Relaxed point defects in BaZnAs2O7 (P21/c)

Each is one defect in a periodic cell, named by the atoms that it adds and removes. Nearby atoms may have rearranged, and its site needn't be the most stable one. Unless it was free, the lattice is the bulk crystal's, which may come from another functional.

O in place of one Ba atom (As16Ba7O57Zn8, charge -1, atomic moments summing to 0.8 μB), loosely relaxed in r2SCAN:
88
Lattice="5.6442 -8.5562 0.0042 5.6442 8.5562 0.0042 0.0131 0 13.3703" pbc="T T T"
O 9.177 -2.969 0.186
O 3.493 -2.904 0.228
As 1.825 -2.733 0.17
As 7.514 -2.655 0.164
O 1.5 -0.963 0.448
O 7.279 -0.945 0.448
O 4.638 -5.53 1.199
O 4.547 2.919 1.327
Zn 6.594 -5.505 1.535
O 6.819 -3.46 1.475
O 6.685 5.104 1.481
Zn 6.584 3.022 1.589
O 7.503 1.343 1.855
As 1.527 -0.232 2.008
O 1.983 1.353 1.963
As 7.061 -0.243 2.076
O 11.016 -0.318 2.337
O 5.455 -0.503 2.482
Ba 4.486 -3.03 2.896
Ba 4.34 5.543 2.951
O 2.378 -1.093 3.142
O 8.09 -1.107 3.089
O 6.073 -5.3 3.475
O 10.779 0.289 3.533
O 5.993 3.272 3.55
Ba 4.135 1.281 3.915
O 8.677 3.882 4.213
O 3.059 3.711 4.282
As 7.085 -4.591 4.615
As 7.089 4.023 4.61
O 6.647 -2.969 4.745
O 6.518 5.619 4.732
Zn 7.57 -1.193 5.09
O 7.148 0.766 5.128
Zn 1.852 -1.301 5.262
O 1.851 0.73 5.345
O 9.523 -1.524 5.404
O 3.883 -1.391 5.373
O 6.74 -5.293 6.192
O 6.803 3.305 6.201
As 6.6 -7.017 6.536
As 6.586 1.577 6.49
O 4.981 -7.428 6.554
O 4.912 1.33 6.566
As 4.68 -1.575 6.853
O 6.333 -1.28 6.881
As 4.67 6.925 6.874
O 6.335 7.201 6.954
O 4.45 -3.302 7.155
O 4.486 5.189 7.214
O 7.421 1.36 7.942
O 1.749 1.432 8.034
O 3.916 -0.787 8.146
Zn 9.423 1.25 8.146
O 9.556 -0.847 8.172
Zn 3.747 1.289 8.217
O 4.682 -5.589 8.649
As 4.216 -3.98 8.76
O 4.705 2.949 8.773
As 4.231 4.558 8.821
O 2.63 -3.727 9.204
O 8.286 -3.742 9.254
Ba 7.226 -1.282 9.525
Ba 1.594 -1.279 9.558
O 5.307 -3.221 9.81
O 5.3 5.34 9.878
O 8.81 1.05 10.182
O 3.15 1.044 10.253
Ba 6.843 -5.568 10.495
Ba 6.89 2.992 10.508
O 5.819 -8.018 10.916
O 5.833 0.543 10.873
As 4.244 0.299 11.302
As 9.855 0.32 11.29
O 3.773 -1.312 11.396
O 9.375 -1.285 11.414
O 4.436 -5.018 11.813
Zn 4.706 -2.996 11.84
O 4.538 3.491 11.922
Zn 4.67 5.565 11.85
O 6.713 -2.902 12.072
O 6.7 5.676 12.064
O 3.996 0.97 12.914
O 9.558 1.037 12.873
As 3.785 2.707 13.217
As 9.413 2.773 13.183
O 2.121 2.987 13.173
O 7.765 3.146 13.205

O in place of one Ba atom (As16Ba7O57Zn8, charge -3, atomic moments summing to 0.8 μB), loosely relaxed in r2SCAN:
88
Lattice="5.6442 -8.5562 0.0042 5.6442 8.5562 0.0042 0.0131 0 13.3703" pbc="T T T"
O 9.172 -2.987 0.132
As 7.507 -2.714 0.143
O 3.574 -3.004 0.154
As 1.915 -2.678 0.158
O 7.23 -1.011 0.408
O 1.795 -0.945 0.433
O 4.738 -5.537 1.112
O 4.469 2.949 1.419
Zn 6.646 -5.595 1.547
O 6.85 -3.524 1.464
O 6.769 5.135 1.452
O 7.323 1.304 1.673
O 1.981 1.32 1.936
As 1.426 -0.269 2.046
As 7.011 -0.276 2.031
Zn 7.081 3.184 2.062
O 5.472 8.026 2.335
O 5.428 -0.565 2.479
Ba 4.381 5.638 2.806
Ba 4.468 -3.044 2.876
O 8.072 -1.091 3.05
O 2.542 -0.983 3.107
O 8.708 3.344 3.186
O 6.111 -5.295 3.495
Ba 4.147 1.337 3.8
O 5.96 3.403 3.783
O 3.086 3.793 4.374
O 8.521 4.112 4.47
O 6.377 5.945 4.488
As 7.095 -4.561 4.631
O 6.602 -2.953 4.749
As 6.807 4.3 4.987
Zn 1.87 -1.164 5.083
Zn 7.548 -1.241 5.058
O 7.059 0.651 5.121
O 1.819 0.834 5.289
O 3.868 -1.396 5.383
O 9.473 -1.517 5.475
O 6.689 -5.249 6.22
As 6.582 -6.981 6.527
O 6.881 3.076 6.503
O 4.976 -7.447 6.571
O 4.874 1.146 6.602
As 6.561 1.392 6.551
As 4.625 -1.613 6.869
As 4.736 6.928 6.868
O 6.4 7.212 6.916
O 6.283 -1.4 6.957
O 4.334 -3.35 7.14
O 4.622 5.16 7.199
O 7.422 0.993 7.971
O 1.744 1.438 8.018
O 3.843 -0.863 8.178
O 9.682 -0.914 8.244
Zn 3.73 1.222 8.233
Zn 9.402 1.184 8.161
O 4.654 -5.636 8.636
As 4.189 -4.028 8.746
O 4.712 2.889 8.769
As 4.287 4.513 8.786
O 8.33 -3.774 9.171
O 2.627 -3.778 9.27
Ba 7.262 -1.336 9.525
Ba 1.566 -1.317 9.568
O 5.311 -3.259 9.762
O 5.334 5.256 9.89
O 8.82 1.01 10.2
O 3.159 1.025 10.272
Ba 6.889 -5.582 10.485
Ba 6.905 2.941 10.602
O 5.839 0.5 10.839
O 5.846 -8.012 10.863
As 4.26 0.284 11.325
As 9.897 0.288 11.284
O 3.792 -1.33 11.382
O 9.462 -1.331 11.38
O 4.489 -5.082 11.728
Zn 4.711 -3.041 11.796
Zn 4.75 5.512 11.88
O 6.724 -2.962 12.036
O 4.613 3.459 11.983
O 6.761 5.693 12.056
O 4.08 0.957 12.935
O 9.622 0.995 12.86
As 9.477 2.751 13.133
O 2.157 2.956 13.108
O 7.844 3.11 13.2
As 3.821 2.694 13.282

O in place of one Ba atom (As16Ba7O57Zn8, charge +1, atomic moments summing to 0.9 μB), loosely relaxed in r2SCAN:
88
Lattice="5.6442 -8.5562 0.0042 5.6442 8.5562 0.0042 0.0131 0 13.3703" pbc="T T T"
O 9.153 -2.957 0.222
O 3.486 -2.903 0.207
As 7.501 -2.63 0.191
As 1.843 -2.524 0.181
O 7.379 -0.861 0.517
O 1.657 -0.815 0.523
O 4.605 -5.434 1.189
O 4.569 2.924 1.336
Zn 6.524 3.222 1.433
O 6.753 -3.373 1.51
O 6.739 5.213 1.478
Zn 6.555 -5.476 1.593
As 1.279 -0.179 2.142
O 1.837 1.416 2.07
O 7.709 1.39 2.09
As 7.1 -0.326 2.151
O 5.473 -0.353 2.441
O 5.344 8.083 2.503
Ba 4.358 -2.93 2.865
Ba 4.405 5.657 2.894
O 8.072 -1.149 3.207
O 2.381 -0.964 3.184
O 8.696 1.556 3.269
O 5.95 -5.172 3.512
O 5.999 3.293 3.516
O 8.705 2.892 3.627
Ba 4.018 1.359 3.886
O 2.975 3.823 4.229
As 7.28 3.625 4.548
As 7.02 -4.516 4.644
O 7.787 5.193 4.57
O 6.514 -2.914 4.826
Zn 1.952 -1.247 5.14
O 7.064 0.671 5.123
Zn 7.528 -1.266 5.209
O 1.78 0.813 5.288
O 9.473 -1.571 5.427
O 3.967 -1.271 5.375
O 6.705 -5.238 6.213
O 7.027 3.115 6.168
As 6.588 -6.969 6.531
O 4.966 -7.411 6.571
O 4.897 1.372 6.598
As 6.579 1.399 6.562
O 6.387 7.044 6.674
As 4.713 6.875 6.839
As 4.683 -1.531 6.875
O 6.338 -1.179 6.96
O 4.497 -3.259 7.15
O 4.539 5.15 7.219
O 7.464 1.236 7.979
O 1.738 1.425 8.017
O 9.755 -0.869 8.204
O 3.905 -0.756 8.165
Zn 9.505 1.229 8.223
Zn 3.736 1.301 8.27
O 4.71 -5.565 8.63
As 4.212 -3.96 8.747
O 4.728 2.933 8.791
As 4.239 4.544 8.836
O 2.612 -3.736 9.135
O 8.288 -3.757 9.235
Ba 1.563 -1.283 9.516
Ba 7.272 -1.296 9.594
O 5.276 -3.205 9.83
O 5.307 5.317 9.897
O 8.852 1.043 10.188
O 3.134 1.08 10.252
Ba 6.836 -5.542 10.529
Ba 6.907 2.999 10.535
O 5.851 -8.008 10.887
O 5.813 0.545 10.885
As 4.218 0.327 11.31
As 9.903 0.322 11.311
O 3.715 -1.275 11.401
O 9.399 -1.275 11.452
O 4.331 -4.984 11.785
Zn 4.649 -2.957 11.842
Zn 4.703 5.586 11.888
O 4.53 3.531 11.953
O 6.679 -2.806 12.108
O 6.703 5.781 12.094
O 3.965 1.012 12.917
O 9.641 1.06 12.887
As 3.763 2.736 13.233
As 9.403 2.785 13.179
O 7.715 2.972 13.243
O 2.107 3.066 13.243

O in place of one Zn atom (As16Ba8O57Zn7, charge -2), loosely relaxed in r2SCAN:
88
Lattice="5.6442 -8.5562 0.0042 5.6442 8.5562 0.0042 0.0131 0 13.3703" pbc="T T T"
O 9.171 -3.051 0.207
O 3.534 -2.979 0.168
As 1.875 -2.704 0.16
As 7.514 -2.729 0.163
O 1.614 -0.976 0.475
O 7.358 -0.989 0.479
O 4.567 -5.584 1.345
O 4.607 2.9 1.286
Zn 6.581 -5.546 1.54
O 6.771 -3.487 1.486
Zn 6.626 3.007 1.504
O 6.801 5.059 1.483
O 1.885 1.313 1.964
O 7.502 1.294 1.997
As 1.406 -0.293 2.08
As 7.065 -0.326 2.08
O 5.469 -0.593 2.467
O 5.471 8.036 2.559
Ba 4.411 -3.027 2.864
Ba 4.447 5.575 2.876
O 2.498 -1.064 3.115
O 8.133 -1.057 3.169
O 6.006 3.216 3.534
O 5.993 -5.358 3.555
Ba 4.085 1.278 3.759
Ba 9.654 1.271 3.911
O 3.019 3.735 4.083
O 8.654 3.716 4.209
As 7.092 -4.595 4.594
As 7.063 3.943 4.643
O 6.609 -2.986 4.68
O 6.613 5.563 4.693
Zn 1.905 -1.278 5.153
Zn 7.513 -1.291 5.219
O 1.895 0.769 5.237
O 3.914 -1.446 5.346
O 7.269 0.741 5.267
O 9.519 -1.409 5.421
O 6.923 -5.27 6.196
O 6.793 3.254 6.237
O 5.044 -7.341 6.315
O 4.807 1.314 6.347
As 6.652 -7.021 6.481
As 6.479 1.521 6.562
O 6.392 7.235 6.822
As 4.646 -1.61 6.86
O 6.312 -1.382 6.888
As 4.72 6.957 6.879
O 4.565 5.178 7.1
O 4.29 -3.297 7.19
O 1.767 1.369 7.979
O 3.907 -0.759 8.119
O 6.954 1.227 8.114
Zn 3.763 1.276 8.137
O 9.153 2.961 8.216
O 9.724 -0.985 8.28
O 4.99 -5.586 8.649
O 4.663 2.946 8.645
As 4.242 4.572 8.718
As 4.162 -3.994 8.806
O 8.303 -3.707 9.155
Ba 1.491 -1.2 9.519
Ba 7.358 -1.167 9.501
O 2.772 -3.512 9.627
O 5.382 -3.236 9.768
O 5.341 5.264 9.809
O 3.181 1.057 10.222
Ba 6.939 2.915 10.331
Ba 6.918 -5.55 10.504
O 8.716 1.049 10.536
O 5.86 -7.983 10.98
O 5.84 0.492 10.957
As 4.232 0.286 11.296
O 3.706 -1.303 11.411
As 9.912 0.299 11.4
O 9.502 -1.337 11.472
Zn 4.657 -3.016 11.7
Zn 4.731 5.505 11.816
O 4.591 -5.073 11.935
O 4.521 3.469 11.877
O 6.718 -2.909 12.072
O 6.712 5.646 12.086
O 3.95 0.974 12.908
O 9.785 0.969 13.058
As 3.793 2.703 13.197
As 9.472 2.692 13.227
O 2.134 3.02 13.201
O 7.81 2.98 13.181

O in place of one Zn atom (As16Ba8O57Zn7, charge -4), loosely relaxed in r2SCAN:
88
Lattice="5.6442 -8.5562 0.0042 5.6442 8.5562 0.0042 0.0131 0 13.3703" pbc="T T T"
As 1.894 -2.656 0.131
As 7.499 -2.688 0.146
O 3.559 -2.81 0.188
O 9.119 -3.131 0.277
O 1.57 -0.939 0.431
O 7.264 -0.96 0.458
O 4.449 -5.523 1.296
O 4.623 2.888 1.25
Zn 6.41 -5.548 1.37
O 6.674 -3.466 1.407
Zn 6.669 3.033 1.402
O 6.836 5.092 1.457
As 1.381 -0.25 2.029
O 7.403 1.308 2.012
O 1.814 1.374 1.953
As 7.012 -0.326 2.08
O 5.415 -0.585 2.48
O 5.481 8.01 2.563
Ba 4.378 -3.031 2.805
Ba 4.47 5.554 2.778
O 8.126 -1.054 3.097
O 2.492 -1.001 3.066
O 5.97 -5.25 3.541
O 6.009 3.267 3.535
Ba 9.639 1.316 3.679
Ba 4.078 1.308 3.756
O 3.019 3.759 4.048
O 8.662 3.741 4.189
As 7.099 -4.524 4.566
As 7.079 3.961 4.649
O 6.682 -2.904 4.745
O 6.647 5.586 4.77
O 9.742 -1.652 4.975
Zn 1.851 -1.221 5.121
O 1.853 0.779 5.246
O 3.853 -1.433 5.294
O 7.332 0.73 5.287
Zn 7.66 -1.284 5.444
O 4.958 -7.173 6.159
O 6.968 -5.235 6.163
O 6.855 3.252 6.232
As 6.567 -6.958 6.434
O 4.865 1.349 6.371
As 6.547 1.516 6.584
As 4.58 6.844 6.585
As 4.553 -1.567 6.83
O 6.183 -1.216 6.946
O 6.157 7.376 6.862
O 4.638 5.128 7.087
O 4.348 -3.27 7.157
O 8.818 -1.15 7.296
O 1.665 1.43 7.944
O 3.667 -0.726 7.994
Zn 3.689 1.297 8.097
O 7.085 1.341 8.137
O 4.654 2.938 8.649
O 4.69 -5.489 8.72
As 4.222 4.557 8.705
As 4.215 -3.912 8.819
O 8.271 -3.716 9.086
O 2.635 -3.602 9.286
Ba 1.387 -1.135 9.517
Ba 7.556 -1.094 9.569
O 10.07 -0.252 9.648
O 5.307 -3.04 9.799
O 5.269 5.302 9.806
O 3.188 1.096 10.145
Ba 6.767 -5.587 10.426
Ba 6.949 2.971 10.43
O 5.831 0.52 10.857
As 4.223 0.311 11.224
As 10.145 0.237 11.313
O 0.531 0.589 11.334
O 8.957 1.533 11.283
O 3.712 -1.277 11.368
Zn 4.729 -2.971 11.807
Zn 4.708 5.599 11.832
O 9.478 -1.257 11.918
O 4.549 3.547 11.881
O 6.784 -2.835 12.009
O 4.724 -4.949 12.051
O 6.739 5.636 12.057
O 3.981 1.019 12.832
As 9.5 2.502 13.072
O 2.125 3.02 13.145
As 3.784 2.745 13.161
O 7.84 3.009 13.156
O 10.139 0.917 13.276

O in place of one Zn atom (As16Ba8O57Zn7, charge -1, atomic moments summing to 0.9 μB), loosely relaxed in r2SCAN:
88
Lattice="5.6442 -8.5562 0.0042 5.6442 8.5562 0.0042 0.0131 0 13.3703" pbc="T T T"
O 9.204 -3.035 0.196
O 3.518 -2.948 0.229
As 1.852 -2.696 0.16
As 7.55 -2.71 0.187
O 1.571 -0.974 0.454
O 7.385 -0.973 0.477
O 4.614 2.843 1.275
O 4.575 -5.544 1.352
O 6.806 -3.466 1.506
Zn 6.624 3.011 1.505
O 6.76 5.056 1.461
Zn 6.59 -5.53 1.567
O 1.888 1.315 1.957
O 7.523 1.311 1.98
As 1.392 -0.286 2.068
As 7.071 -0.304 2.075
O 5.473 -0.571 2.449
O 5.459 8.053 2.552
Ba 4.424 -3.013 2.886
Ba 4.452 5.593 2.88
O 2.479 -1.077 3.094
O 8.133 -1.038 3.166
O 6.009 3.211 3.526
O 6.005 -5.336 3.571
Ba 4.085 1.286 3.751
Ba 9.66 1.301 3.873
O 3.033 3.749 4.076
O 8.65 3.74 4.25
As 7.113 -4.574 4.603
As 7.046 3.94 4.649
O 6.623 -2.969 4.715
O 6.581 5.556 4.71
Zn 1.878 -1.284 5.115
Zn 7.535 -1.26 5.187
O 1.874 0.761 5.21
O 3.905 -1.443 5.307
O 7.288 0.767 5.273
O 9.528 -1.416 5.41
O 6.983 -5.264 6.206
O 6.752 3.251 6.242
O 5.03 -7.226 6.291
O 4.812 1.232 6.389
As 6.658 -7.009 6.451
As 6.482 1.517 6.574
As 4.672 -1.545 6.798
O 6.386 7.256 6.799
O 6.328 -1.299 6.869
As 4.725 6.925 6.861
O 4.574 5.152 7.093
O 4.467 -3.295 7.15
O 1.729 1.351 7.969
O 3.875 -0.831 8.107
Zn 3.722 1.24 8.148
O 6.991 1.271 8.127
O 9.748 -1.007 8.269
O 9.568 2.141 8.409
O 4.593 2.927 8.666
As 4.204 4.562 8.707
O 4.842 -5.466 8.776
As 4.213 -3.762 8.799
O 8.261 -3.688 9.116
O 2.628 -3.682 9.233
Ba 1.397 -1.199 9.497
Ba 7.406 -1.115 9.499
O 5.363 -3.146 9.843
O 5.292 5.242 9.82
O 3.137 0.987 10.2
Ba 6.832 2.903 10.41
Ba 6.993 -5.534 10.571
O 8.676 1.104 10.588
O 5.831 -7.904 10.906
O 5.791 0.459 10.947
As 4.186 0.23 11.286
O 3.687 -1.375 11.379
As 9.912 0.35 11.408
O 9.541 -1.294 11.459
Zn 4.727 5.507 11.825
O 4.6 -5.018 11.945
Zn 4.731 -2.974 11.911
O 4.479 3.442 11.873
O 6.746 -2.904 12.095
O 6.731 5.627 12.06
O 3.883 0.928 12.886
O 9.836 1.012 13.062
As 3.778 2.661 13.202
As 9.483 2.729 13.235
O 2.129 3.028 13.227
O 7.821 3.001 13.176

O in place of one Zn atom (As16Ba8O57Zn7, charge -3, atomic moments summing to 0.9 μB), loosely relaxed in r2SCAN:
88
Lattice="5.6442 -8.5562 0.0042 5.6442 8.5562 0.0042 0.0131 0 13.3703" pbc="T T T"
As 1.886 -2.656 0.133
As 7.506 -2.675 0.138
O 9.153 -3.033 0.205
O 3.55 -2.833 0.189
O 1.564 -0.939 0.426
O 7.297 -0.946 0.446
O 4.478 -5.565 1.31
O 4.627 2.897 1.253
Zn 6.449 -5.533 1.422
O 6.722 -3.453 1.42
Zn 6.669 3.039 1.447
O 6.817 5.09 1.45
O 1.832 1.369 1.944
As 1.379 -0.249 2.031
O 7.443 1.317 1.99
As 7.024 -0.309 2.07
O 5.419 -0.561 2.442
O 5.464 8.036 2.531
Ba 4.399 -3.008 2.829
Ba 4.451 5.564 2.77
O 2.476 -1.014 3.071
O 8.117 -1.043 3.104
O 5.979 -5.251 3.538
O 6.009 3.266 3.538
Ba 9.639 1.314 3.733
Ba 4.074 1.304 3.761
O 3.023 3.752 4.046
O 8.657 3.759 4.19
As 7.107 -4.53 4.573
O 6.69 -2.909 4.748
As 7.074 3.971 4.651
O 6.624 5.591 4.772
O 9.728 -1.628 4.988
Zn 1.843 -1.23 5.136
O 3.848 -1.447 5.3
O 7.329 0.734 5.297
O 1.846 0.767 5.251
Zn 7.665 -1.276 5.433
O 4.965 -7.192 6.206
O 6.97 -5.244 6.168
O 6.85 3.257 6.237
As 6.578 -6.966 6.449
O 4.861 1.341 6.379
As 6.541 1.526 6.586
As 4.582 6.854 6.594
As 4.561 -1.597 6.826
O 6.193 -1.248 6.934
O 6.164 7.36 6.891
O 4.62 5.129 7.071
O 4.357 -3.301 7.157
O 8.855 -1.106 7.34
O 3.707 -0.753 8.016
O 1.675 1.41 7.959
Zn 3.692 1.282 8.089
O 7.066 1.334 8.144
O 4.742 -5.518 8.735
O 4.62 2.944 8.655
As 4.209 4.568 8.687
As 4.231 -3.951 8.814
O 8.266 -3.676 9.072
O 2.65 -3.651 9.284
Ba 1.466 -1.198 9.533
Ba 7.38 -1.14 9.504
O 9.967 -0.393 9.742
O 5.302 -3.055 9.798
O 5.261 5.309 9.795
O 3.188 1.077 10.156
Ba 6.844 -5.519 10.43
Ba 6.893 2.963 10.406
O 5.828 0.516 10.903
As 4.217 0.304 11.245
O 0.498 0.645 11.216
O 8.95 1.587 11.194
O 3.705 -1.288 11.368
As 10.131 0.355 11.397
O 9.521 -1.254 11.721
Zn 4.722 -2.964 11.814
Zn 4.726 5.536 11.816
O 4.535 3.507 11.873
O 6.772 -2.825 12.009
O 4.759 -4.946 12.068
O 6.735 5.646 12.05
O 3.945 0.997 12.855
As 9.501 2.571 13.101
O 10.092 0.917 13.204
As 3.783 2.723 13.175
O 7.845 3.023 13.163
O 2.135 3.057 13.168

O in place of one As atom (As15Ba8O57Zn8, charge +1), loosely relaxed in r2SCAN:
88
Lattice="5.6442 -8.5562 0.0042 5.6442 8.5562 0.0042 0.0131 0 13.3703" pbc="T T T"
O 9.137 -2.993 0.122
As 7.48 -2.685 0.119
O 3.499 -3.006 0.227
As 1.839 -2.694 0.166
O 1.644 -0.968 0.463
O 7.281 -0.963 0.45
O 4.581 -5.728 1.299
O 4.587 2.899 1.297
O 6.73 -3.492 1.405
O 6.729 5.056 1.448
Zn 6.59 -5.538 1.517
Zn 6.602 3.007 1.529
O 1.877 1.327 1.965
O 7.555 1.323 1.955
As 1.377 -0.275 2.067
As 7.044 -0.276 2.063
O 5.448 -0.491 2.483
O 5.423 8.052 2.466
Ba 4.403 5.589 2.835
Ba 4.412 -2.949 2.881
O 2.437 -1.033 3.148
O 8.104 -1.041 3.138
O 5.975 -5.304 3.538
O 5.984 3.232 3.539
Ba 4.017 1.317 3.801
Ba 9.698 1.313 3.837
O 2.996 3.773 4.161
O 8.64 3.776 4.179
As 7.052 -4.55 4.601
As 7.048 4.002 4.607
O 6.562 -2.945 4.699
O 6.543 5.603 4.718
Zn 1.837 -1.257 5.156
Zn 7.507 -1.262 5.153
O 1.578 0.803 5.214
O 7.358 0.79 5.229
O 9.537 -1.4 5.365
O 3.853 -1.295 5.386
O 6.836 -5.216 6.223
O 6.8 3.313 6.214
O 4.931 1.282 6.481
As 6.59 1.588 6.506
As 6.603 -6.929 6.558
O 4.924 -7.136 6.656
As 4.674 -1.623 6.846
As 4.68 6.91 6.829
O 6.338 -1.296 6.86
O 6.327 7.267 6.893
O 4.265 -3.273 7.05
O 4.482 5.18 7.133
O 1.796 1.399 8.001
O 7.373 1.384 7.993
O 9.544 -0.875 8.123
O 4.012 -0.789 8.186
Zn 3.824 1.229 8.208
Zn 9.351 1.156 8.167
O 4.73 2.914 8.682
O 4.66 -5.358 8.789
As 4.277 4.532 8.759
O 4.306 -4.042 9.026
O 8.355 -3.754 9.256
O 3.02 -3.83 9.445
Ba 1.672 -1.316 9.518
Ba 7.237 -1.324 9.498
O 5.261 -3.359 9.83
O 5.415 5.269 9.778
O 8.918 1.066 10.135
O 3.218 0.992 10.226
Ba 6.884 2.909 10.515
Ba 6.964 -5.606 10.552
O 5.9 -8.053 10.819
O 5.887 0.493 10.879
As 9.95 0.266 11.231
O 9.446 -1.334 11.298
As 4.295 0.255 11.305
O 3.825 -1.361 11.387
Zn 4.72 5.526 11.81
O 4.587 -5.079 11.926
O 4.547 3.472 11.883
Zn 4.661 -3.054 11.952
O 6.68 -2.878 12.011
O 6.74 5.661 12.042
O 9.641 0.939 12.823
O 4.034 0.953 12.896
As 3.812 2.688 13.197
As 9.446 2.658 13.199
O 2.152 2.979 13.165
O 7.794 2.985 13.157

O in place of one As atom (As15Ba8O57Zn8, charge -1), loosely relaxed in r2SCAN:
88
Lattice="5.6442 -8.5562 0.0042 5.6442 8.5562 0.0042 0.0131 0 13.3703" pbc="T T T"
O 7.214 -2.729 0.081
O 3.492 -3.011 0.238
As 1.832 -2.722 0.191
O 3.836 4.867 0.192
O 7.331 -0.624 0.398
O 1.598 -1 0.504
O 6.523 -3.341 1.042
O 4.573 -5.656 1.305
O 4.636 2.736 1.319
Zn 6.573 -5.658 1.429
Zn 6.572 2.992 1.54
O 6.782 5.034 1.512
As 7.074 -0.23 2.019
O 1.869 1.279 2.044
As 1.399 -0.325 2.121
O 7.509 1.412 2.188
O 5.512 -0.557 2.558
O 5.453 8.012 2.558
Ba 4.369 5.579 2.737
Ba 4.398 -2.947 2.867
O 8.139 -1.005 3.12
O 2.486 -1.081 3.173
O 6.043 -5.231 3.383
O 5.94 3.287 3.601
Ba 4.093 1.298 3.76
Ba 9.688 1.327 3.832
O 3.037 3.759 4.149
O 8.633 3.802 4.212
As 7.087 -4.546 4.536
As 7.036 4.036 4.635
O 6.605 -2.941 4.65
O 6.555 5.641 4.749
Zn 7.524 -1.224 5.095
Zn 1.88 -1.264 5.213
O 1.694 0.782 5.194
O 7.384 0.83 5.256
O 3.893 -1.449 5.419
O 9.535 -1.334 5.399
O 6.757 -5.243 6.112
O 6.823 3.345 6.251
O 4.952 -7.258 6.516
As 6.614 -6.967 6.499
O 4.973 1.272 6.514
As 6.625 1.614 6.547
As 4.734 -1.609 6.873
O 6.39 -1.293 6.854
As 4.671 7.01 6.872
O 6.335 7.304 6.925
O 4.573 -3.334 7.244
O 4.435 5.285 7.171
O 1.8 1.437 7.948
O 7.425 1.418 8.024
O 3.998 -0.813 8.168
O 9.572 -0.758 8.18
Zn 3.815 1.255 8.242
Zn 9.448 1.282 8.258
O 4.72 2.991 8.63
O 4.783 -5.612 8.738
As 4.233 4.591 8.783
As 4.308 -4.003 8.853
O 8.289 -3.733 9.24
O 2.713 -3.771 9.26
Ba 1.662 -1.319 9.584
Ba 7.245 -1.257 9.603
O 5.33 5.359 9.814
O 5.363 -3.238 9.939
O 3.157 0.991 10.169
O 8.821 1.009 10.281
Ba 6.842 2.955 10.527
Ba 6.966 -5.632 10.577
O 5.84 -8.072 10.839
O 5.79 0.546 10.845
As 9.91 0.241 11.329
As 4.208 0.389 11.381
O 9.428 -1.36 11.487
O 3.763 -1.256 11.464
O 4.44 3.376 11.663
O 4.527 -5.046 11.912
Zn 4.606 -2.973 11.915
Zn 4.681 5.467 11.861
O 6.734 5.621 12.078
O 6.638 -2.837 12.224
O 9.752 0.975 12.923
O 3.884 1.133 12.879
As 9.439 2.689 13.201
O 7.777 2.941 13.184
O 2.063 2.984 13.221
As 3.791 3.088 13.239

O in place of one As atom (As15Ba8O57Zn8, charge -3), loosely relaxed in r2SCAN:
88
Lattice="5.6442 -8.5562 0.0042 5.6442 8.5562 0.0042 0.0131 0 13.3703" pbc="T T T"
As 7.441 -2.658 0.126
O 3.504 -3.029 0.213
O 9.108 -2.943 0.19
As 1.853 -2.698 0.167
O 1.685 -0.962 0.466
O 7.229 -0.926 0.481
O 4.56 2.991 1.328
O 4.546 -5.837 1.373
O 6.691 -3.453 1.429
Zn 6.54 -5.493 1.473
Zn 6.588 3.042 1.546
O 6.736 5.073 1.467
O 1.821 1.357 1.933
O 7.511 1.358 1.979
As 1.383 -0.26 2.053
As 7.015 -0.246 2.086
O 5.427 8.008 2.42
O 5.423 -0.441 2.529
Ba 4.372 5.571 2.915
Ba 4.402 -2.89 2.972
O 2.456 -0.96 3.143
O 8.096 -1.008 3.135
O 5.947 -5.279 3.48
O 5.952 3.29 3.591
Ba 9.753 1.29 3.826
Ba 3.954 1.34 3.919
O 8.632 3.72 3.999
O 2.947 3.739 4.225
As 6.985 -4.601 4.637
O 6.589 -2.959 4.62
As 7.107 4.058 4.577
O 6.702 5.684 4.624
Zn 7.522 -1.29 5.198
O 7.446 0.839 5.224
O 9.497 -1.556 5.323
Zn 1.868 -1.086 5.291
O 1.487 0.927 5.281
O 3.858 -0.931 5.385
O 6.591 -5.24 6.195
O 6.987 3.393 6.2
O 10.501 0.57 6.341
O 5.031 1.484 6.431
As 6.693 1.664 6.491
As 6.353 -6.985 6.754
O 4.158 -3.187 6.775
As 4.633 -1.614 6.777
As 10.333 -1.391 6.808
O 6.327 -1.245 6.772
O 6.386 7.099 6.963
O 4.442 5.323 7.151
O 1.949 1.226 7.901
O 7.435 1.453 7.995
O 5.331 -6.294 8.058
Zn 3.89 1.284 8.138
O 9.447 -0.879 8.177
O 4.176 -0.722 8.198
Zn 9.426 1.166 8.219
O 4.756 3.017 8.658
As 4.277 4.641 8.723
O 8.357 -3.744 9.299
O 4.123 -4.116 9.402
Ba 7.032 -1.406 9.438
Ba 1.859 -1.393 9.487
O 5.3 -3.402 9.847
O 5.397 5.352 9.8
Ba 6.724 -5.669 10.219
O 8.903 1.124 10.234
O 3.072 -3.66 10.3
O 3.253 1.106 10.26
Ba 6.897 3 10.457
O 5.864 -8.234 10.873
O 5.92 0.553 10.923
O 9.288 -1.361 11.31
As 9.891 0.207 11.255
As 4.315 0.355 11.334
O 3.835 -1.235 11.503
Zn 4.548 -3.137 11.761
Zn 4.663 5.571 11.771
O 4.599 3.554 11.937
O 6.65 -2.827 12.04
O 4.765 -5.214 12.079
O 6.682 5.686 12.089
O 9.623 0.833 12.89
O 4.083 1.059 12.944
O 2.139 3.047 13.147
As 9.473 2.568 13.235
As 3.797 2.777 13.208
O 7.828 2.954 13.156
